Relaxed structures: P4/nmm LiOH(001) on P-3m1 CaMg2Bi2(0001)

5 cells of LiOH(001) on 3 of CaMg2Bi2(0001), with [110] along [11-20]; the film is strained by −0.7% and −4.5% in the plane and +2.5% along its normal. The learned potential PET-MAD placed the film on the substrate, for up to three pairs of terminations. DFT then relaxed up to 6 Å on each side of the interface, with the rest of the substrate held and the rest of the film rigid, and the same atoms of each slab alone.

The interface (18 Bi, 9 Ca, 50 H, 50 Li, 18 Mg and 50 O atoms), relaxed in r2SCAN+rVV10:
195
Lattice="4.7341 0 0 -2.367 12.2996 0 0 0 56" pbc="T T F"
Mg 2.366 1.37 6.796
Mg -0.001 5.47 6.796
Mg 2.366 9.57 6.796
Bi 0.001 2.736 7.415
Bi 2.368 6.836 7.415
Bi 0.001 10.935 7.415
Ca 0.005 0.002 9.383
Ca 2.372 4.101 9.383
Ca 0.005 8.201 9.383
Bi 2.367 1.367 11.243
Bi 0 5.466 11.243
Bi 2.367 9.566 11.243
Mg 0 2.733 12.236
Mg 2.367 6.833 12.236
Mg 0 10.933 12.236
Mg 2.367 1.367 14.205
Mg 0 5.466 14.205
Mg 2.367 9.566 14.205
Bi 0 2.733 15.198
Bi 2.367 6.833 15.198
Bi 0 10.933 15.198
Ca 0 0 17.046
Ca 2.367 4.1 17.046
Ca 0 8.2 17.046
Bi 2.367 1.367 18.894
Bi 0 5.466 18.894
Bi 2.367 9.566 18.894
Mg 0 2.733 19.887
Mg 2.367 6.833 19.887
Mg 0 10.933 19.887
Mg 2.367 1.367 21.856
Mg 0 5.466 21.856
Mg 2.367 9.566 21.856
Bi 0.005 2.741 22.841
Bi 2.371 6.829 22.838
Bi -0.001 10.938 22.881
Ca -0.008 0.087 24.712
Ca 2.392 4.096 24.711
Ca 0.01 8.154 24.675
Bi 0.06 5.473 26.531
Bi 2.332 1.446 26.672
Bi 2.369 9.477 26.657
Mg -0.001 10.97 27.053
Mg 2.478 6.717 27.545
Mg -0.041 2.834 27.637
H 1.224 5.685 28.876
H -0.256 8.47 28.899
H 2.325 10.76 29.097
H 2.368 1.031 29.331
O 1.974 5.928 29.477
O -0.307 3.1 29.644
H 3.735 2.422 29.775
O -0.267 8.341 29.855
O 2.272 10.845 30.061
O 2.365 1.036 30.306
Li 3.169 4.532 30.268
Li 0.777 4.516 30.515
Li 3.214 7.08 30.52
Li 1.007 9.543 30.649
Li 0.85 7.069 30.652
Li 0.926 2.137 30.792
Li -1.364 9.526 30.837
Li -1.248 12.004 30.906
Li 1.146 12 30.959
O -0.402 5.74 31.293
O 2.019 3.565 31.577
O 2.103 8.197 31.582
Li 3.098 2.004 31.814
O -0.116 10.727 31.781
O -0.078 0.934 31.915
H -0.517 5.588 32.235
H 2.057 4.049 32.41
H 2.068 8.254 32.54
H 0.051 10.445 32.683
H 0.31 0.875 32.793
H 0.118 3.211 33.095
H 2.191 5.941 33.095
H -0.167 8.119 33.065
H 2.333 10.667 33.07
H 2.319 0.341 33.166
O 2.239 0.776 34.025
O -0.128 3.236 34.025
O 2.239 5.695 34.025
O -0.128 8.155 34.025
O 2.239 10.615 34.025
Li 1.054 2.005 34.904
Li 3.422 2.006 34.906
Li 1.055 4.465 34.906
Li 3.421 4.465 34.904
Li -1.312 6.925 34.906
Li 1.054 6.925 34.904
Li -1.313 9.384 34.904
Li 1.055 9.385 34.906
Li -1.312 11.845 34.906
Li 1.054 11.844 34.904
O -0.129 0.775 35.785
O 2.238 3.235 35.785
O -0.129 5.695 35.785
O 2.238 8.155 35.785
O -0.129 10.615 35.785
H -0.129 0.777 36.749
H 2.238 3.237 36.749
H -0.129 5.697 36.749
H 2.238 8.157 36.749
H -0.129 10.617 36.749
H 2.239 0.777 37.25
H -0.128 3.236 37.25
H 2.24 5.696 37.25
H -0.128 8.156 37.25
H 2.24 10.616 37.25
O 2.239 0.776 38.214
O -0.128 3.236 38.214
O 2.239 5.695 38.214
O -0.128 8.155 38.214
O 2.239 10.615 38.214
Li 1.054 2.005 39.094
Li 3.422 2.006 39.096
Li 1.055 4.465 39.096
Li 3.421 4.465 39.094
Li -1.312 6.925 39.096
Li 1.054 6.925 39.094
Li -1.313 9.384 39.094
Li 1.055 9.385 39.096
Li -1.312 11.845 39.096
Li 1.054 11.844 39.094
O -0.129 0.775 39.975
O 2.238 3.235 39.975
O -0.129 5.695 39.975
O 2.238 8.155 39.975
O -0.129 10.615 39.975
H -0.129 0.777 40.939
H 2.238 3.237 40.939
H -0.129 5.697 40.939
H 2.238 8.157 40.939
H -0.129 10.617 40.939
H 2.239 0.777 41.44
H -0.128 3.236 41.44
H 2.24 5.696 41.44
H -0.128 8.156 41.44
H 2.24 10.616 41.44
O 2.239 0.776 42.404
O -0.128 3.236 42.404
O 2.239 5.695 42.404
O -0.128 8.155 42.404
O 2.239 10.615 42.404
Li 1.054 2.005 43.283
Li 3.422 2.006 43.285
Li 1.055 4.465 43.285
Li 3.421 4.465 43.283
Li -1.312 6.925 43.285
Li 1.054 6.925 43.283
Li -1.313 9.384 43.283
Li 1.055 9.385 43.285
Li -1.312 11.845 43.285
Li 1.054 11.844 43.283
O -0.129 0.775 44.165
O 2.238 3.235 44.165
O -0.129 5.695 44.165
O 2.238 8.155 44.165
O -0.129 10.615 44.165
H -0.137 0.773 45.124
H 2.23 3.233 45.124
H -0.137 5.693 45.124
H 2.23 8.153 45.124
H -0.137 10.613 45.124
H 2.23 0.769 45.626
H -0.137 3.229 45.626
H 2.23 5.689 45.626
H -0.137 8.149 45.626
H 2.23 10.609 45.626
O 2.243 0.775 46.586
O -0.124 3.235 46.586
O 2.243 5.695 46.586
O -0.124 8.155 46.586
O 2.243 10.615 46.586
Li 1.056 2.004 47.466
Li 3.424 2.005 47.467
Li 1.057 4.465 47.467
Li 3.423 4.464 47.466
Li -1.31 6.925 47.467
Li 1.056 6.924 47.466
Li -1.311 9.384 47.466
Li 1.057 9.385 47.467
Li -1.31 11.845 47.467
Li 1.056 11.844 47.466
O -0.126 0.774 48.342
O 2.241 3.234 48.342
O -0.126 5.694 48.342
O 2.241 8.154 48.342
O -0.126 10.614 48.342
H -0.127 0.768 49.298
H 2.24 3.228 49.298
H -0.127 5.688 49.298
H 2.24 8.148 49.298
H -0.127 10.608 49.298

The strained slab of P4/nmm LiOH(001) alone (50 H, 50 Li and 50 O atoms), relaxed in r2SCAN+rVV10:
150
Lattice="4.7341 0 0 -2.367 12.2996 0 0 0 33.6" pbc="T T F"
H 2.246 0.782 6.595
H -0.121 3.242 6.595
H 2.246 5.702 6.595
H -0.121 8.161 6.595
H 2.246 10.621 6.595
O 2.246 0.785 7.551
O -0.121 3.245 7.551
O 2.246 5.705 7.551
O -0.121 8.165 7.551
O 2.246 10.625 7.551
Li 1.062 2.016 8.426
Li 3.429 2.016 8.428
Li 1.062 4.476 8.428
Li 3.429 4.476 8.426
Li -1.305 6.936 8.428
Li 1.062 6.936 8.426
Li -1.305 9.396 8.426
Li 1.062 9.396 8.428
Li -1.305 11.856 8.428
Li 1.062 11.856 8.426
O -0.12 0.786 9.307
O 2.247 3.246 9.307
O -0.12 5.706 9.307
O 2.247 8.166 9.307
O -0.12 10.626 9.307
H -0.131 0.782 10.267
H 2.237 3.242 10.267
H -0.13 5.702 10.267
H 2.237 8.162 10.267
H -0.13 10.622 10.267
H 2.241 0.791 10.772
H -0.126 3.251 10.772
H 2.241 5.711 10.772
H -0.126 8.171 10.772
H 2.241 10.631 10.772
O 2.247 0.791 11.731
O -0.12 3.251 11.731
O 2.247 5.711 11.731
O -0.12 8.171 11.731
O 2.247 10.631 11.731
Li 1.063 2.021 12.611
Li 3.43 2.022 12.613
Li 1.063 4.481 12.613
Li 3.43 4.481 12.611
Li -1.304 6.941 12.613
Li 1.063 6.94 12.611
Li -1.304 9.4 12.611
Li 1.063 9.401 12.613
Li -1.304 11.861 12.613
Li 1.063 11.86 12.611
O -0.121 0.791 13.492
O 2.247 3.251 13.492
O -0.12 5.711 13.492
O 2.247 8.171 13.492
O -0.12 10.631 13.492
H -0.12 0.793 14.456
H 2.247 3.253 14.456
H -0.12 5.713 14.456
H 2.247 8.173 14.456
H -0.12 10.633 14.456
H 2.248 0.793 14.957
H -0.119 3.252 14.957
H 2.248 5.712 14.957
H -0.119 8.172 14.957
H 2.248 10.632 14.957
O 2.247 0.791 15.921
O -0.12 3.251 15.921
O 2.247 5.711 15.921
O -0.12 8.171 15.921
O 2.247 10.631 15.921
Li 1.063 2.021 16.8
Li 3.43 2.022 16.802
Li 1.063 4.481 16.802
Li 3.43 4.481 16.8
Li -1.304 6.941 16.802
Li 1.063 6.94 16.8
Li -1.304 9.4 16.8
Li 1.063 9.401 16.802
Li -1.304 11.861 16.802
Li 1.063 11.86 16.8
O -0.121 0.791 17.682
O 2.247 3.251 17.682
O -0.12 5.711 17.682
O 2.247 8.171 17.682
O -0.12 10.631 17.682
H -0.12 0.793 18.645
H 2.247 3.253 18.645
H -0.12 5.713 18.645
H 2.247 8.173 18.645
H -0.12 10.633 18.645
H 2.248 0.793 19.147
H -0.119 3.252 19.147
H 2.248 5.712 19.147
H -0.119 8.172 19.147
H 2.248 10.632 19.147
O 2.247 0.791 20.111
O -0.12 3.251 20.111
O 2.247 5.711 20.111
O -0.12 8.171 20.111
O 2.247 10.631 20.111
Li 1.063 2.021 20.99
Li 3.43 2.022 20.992
Li 1.063 4.481 20.992
Li 3.43 4.481 20.99
Li -1.304 6.941 20.992
Li 1.063 6.94 20.99
Li -1.304 9.4 20.99
Li 1.063 9.401 20.992
Li -1.304 11.861 20.992
Li 1.063 11.86 20.99
O -0.121 0.791 21.872
O 2.247 3.251 21.872
O -0.12 5.711 21.872
O 2.247 8.171 21.872
O -0.12 10.631 21.872
H -0.129 0.789 22.831
H 2.239 3.249 22.831
H -0.129 5.709 22.831
H 2.239 8.169 22.831
H -0.129 10.629 22.831
H 2.238 0.785 23.333
H -0.129 3.245 23.333
H 2.238 5.705 23.333
H -0.129 8.165 23.333
H 2.238 10.625 23.333
O 2.251 0.791 24.293
O -0.116 3.251 24.293
O 2.251 5.711 24.293
O -0.116 8.171 24.293
O 2.251 10.63 24.293
Li 1.065 2.02 25.173
Li 3.433 2.021 25.174
Li 1.066 4.481 25.174
Li 3.432 4.48 25.173
Li -1.301 6.941 25.174
Li 1.065 6.94 25.173
Li -1.302 9.4 25.173
Li 1.066 9.4 25.174
Li -1.301 11.86 25.174
Li 1.065 11.86 25.173
O -0.117 0.79 26.049
O 2.25 3.25 26.049
O -0.117 5.71 26.049
O 2.25 8.17 26.049
O -0.117 10.63 26.049
H -0.118 0.784 27.005
H 2.249 3.244 27.005
H -0.118 5.704 27.005
H 2.249 8.164 27.005
H -0.118 10.624 27.005
